Relaxed structures from a DFT study of C on N's site next to P on Si's site in Si3N4 (P63/m); on the N site with 3 Si at a mean 1.73 Å

They can include metastable forms, forms that only their symmetry keeps from distorting, and reference structures, such as a clean host or a free molecule. Many lattices were held, and may come from another functional. Learned potentials proposed many of the starting structures, and made any amorphous part.

A supercell with the defect (1 C, 95 N, 1 P and 71 Si atoms, charge +1, net moment 1 μB), relaxed in HSE06:
168
Lattice="0 -13.173 0 11.4082 -6.5865 0 -3.8027 6.5865 11.6245" pbc="T T T"
N 8.646 -15.347 0.727
P 5.451 -14.635 0.726
Si 10.047 -14.314 0.728
N 5.273 -12.984 0.726
N 1.374 -11.183 0.727
N 8.98 -11.203 0.727
Si -0.217 -10.492 0.728
Si 7.401 -10.494 0.725
N 0.003 -8.781 0.73
N 4.822 -8.757 0.729
N 7.608 -8.783 0.723
Si 1.595 -8.114 0.73
Si 9.197 -8.105 0.724
Si 6.23 -7.744 0.726
N 1.398 -6.391 0.728
N 9.012 -6.378 0.726
N 5.194 -4.678 0.726
Si 3.611 -3.999 0.727
N 0.991 -2.162 0.724
C 3.857 -2.168 0.727
Si 2.352 -1.102 0.726
N 6.245 -15.088 2.113
N 10.385 -17.579 2.182
Si 7.85 -15.856 2.167
N 2.361 -13.351 2.185
N 10.001 -13.374 2.181
Si 5.192 -12 2.197
Si 2.204 -11.626 2.183
Si 9.815 -11.649 2.181
N 3.809 -10.979 2.167
N 6.592 -10.997 2.178
Si 4.017 -9.254 2.182
N 2.427 -8.562 2.187
N 10.026 -8.556 2.18
N 6.21 -6.805 2.187
Si 1.367 -5.446 2.182
Si 8.989 -5.434 2.182
Si 6.023 -5.089 2.183
N -0.001 -4.392 2.179
N 2.787 -4.446 2.179
N 7.603 -4.384 2.178
Si 0.199 -2.677 2.18
N 3.797 -2.195 3.545
N 8.61 -15.333 3.623
Si 5.381 -14.681 3.619
Si 10.027 -14.319 3.635
N 5.212 -12.965 3.628
N 1.375 -11.185 3.638
N 8.981 -11.205 3.635
Si -0.216 -10.494 3.638
Si 7.399 -10.498 3.637
N -0.008 -8.78 3.641
N 4.82 -8.764 3.639
N 7.606 -8.785 3.637
Si 1.588 -8.113 3.641
Si 9.195 -8.106 3.635
Si 6.227 -7.748 3.641
N 1.402 -6.388 3.637
N 9.013 -6.379 3.634
N 5.187 -4.607 3.626
Si 3.59 -3.927 3.62
N 1.015 -2.179 3.63
Si 2.402 -1.146 3.621
Si 5.183 -12.014 5.091
Si 2.209 -11.65 5.086
N 3.802 -10.979 5.083
N 6.587 -10.999 5.085
Si 4.01 -9.261 5.092
N 2.422 -8.561 5.098
N -1.41 -6.792 5.09
N 6.192 -6.792 5.088
Si 1.379 -5.434 5.084
Si 8.986 -5.432 5.089
Si -1.592 -5.066 5.089
Si 6.015 -5.067 5.086
N 0 -4.392 5.088
N 2.786 -4.41 5.076
N 7.605 -4.389 5.081
Si 0.207 -2.676 5.087
Si 7.813 -2.676 5.079
N -1.376 -1.969 5.086
N 6.22 -1.973 5.056
N 2.395 -0.207 5.077
N -1.022 2.18 5.091
N 8.616 -15.343 6.531
N 5.212 -12.97 6.535
N 1.374 -11.205 6.54
N 8.979 -11.205 6.54
Si -0.212 -10.5 6.545
Si 7.394 -10.497 6.54
N 4.813 -8.758 6.547
N 7.602 -8.781 6.54
Si 9.195 -8.106 6.539
Si -1.386 -7.74 6.542
Si 6.221 -7.74 6.542
N 1.414 -6.382 6.541
N 9.016 -6.379 6.541
N 5.178 -4.613 6.536
Si 3.592 -3.913 6.531
N 1.017 -2.176 6.538
N 3.8 -2.196 6.508
Si 5.391 -1.522 6.526
Si 2.417 -1.155 6.532
N -0.004 -8.782 6.568
Si 1.588 -8.108 6.551
Si 5.183 -12.02 7.99
N 3.802 -10.978 7.993
N 6.583 -10.996 7.991
Si 4.011 -9.264 7.999
N 2.417 -8.561 8.021
N -1.407 -6.794 7.999
N 6.191 -6.79 7.993
Si 1.381 -5.427 7.984
Si -1.593 -5.063 7.992
Si 6.014 -5.065 7.989
N 0 -4.392 7.997
N 2.786 -4.412 7.987
N 7.605 -4.391 7.99
Si 0.208 -2.673 7.991
Si 7.813 -2.676 7.986
N -1.377 -1.971 7.992
N 6.227 -1.97 7.979
N 2.393 -0.207 7.987
Si -2.424 1.153 7.995
Si 2.212 1.518 7.991
N -1.018 2.179 8.002
Si 7.389 -10.494 9.443
N 7.597 -8.78 9.447
Si 6.224 -7.732 9.446
N 1.411 -6.378 9.448
N -2.427 -4.599 9.441
N 5.178 -4.617 9.443
Si 3.596 -3.912 9.437
N 1.019 -2.178 9.444
N 3.804 -2.199 9.429
Si -2.215 -1.525 9.444
Si 5.393 -1.521 9.436
Si 2.424 -1.162 9.436
N -2.403 0.2 9.443
N 5.21 0.206 9.443
N -2.789 4.409 9.443
N -0.006 -8.781 9.535
N 4.807 -8.748 9.455
Si 1.578 -8.094 9.459
Si -1.401 -7.733 9.454
N 1.383 1.978 9.45
Si -0.212 2.66 9.457
Si 5.186 -12.021 10.896
N 3.801 -10.971 10.898
N 6.583 -10.993 10.898
Si 4.047 -9.269 10.911
N -1.442 -6.764 10.891
N 6.196 -6.787 10.899
Si 1.389 -5.413 10.879
Si 6.012 -5.062 10.897
Si -1.599 -5.04 10.895
N 0.007 -4.392 10.913
N 2.79 -4.41 10.896
N 7.604 -4.391 10.899
Si 0.214 -2.667 10.9
Si 7.804 -2.677 10.893
N -1.375 -1.975 10.898
N 6.223 -1.97 10.891
N 2.408 -0.219 10.889
Si -2.435 1.141 10.898
Si 2.221 1.497 10.892
N -1.016 2.141 10.899
N 2.442 -8.502 10.964
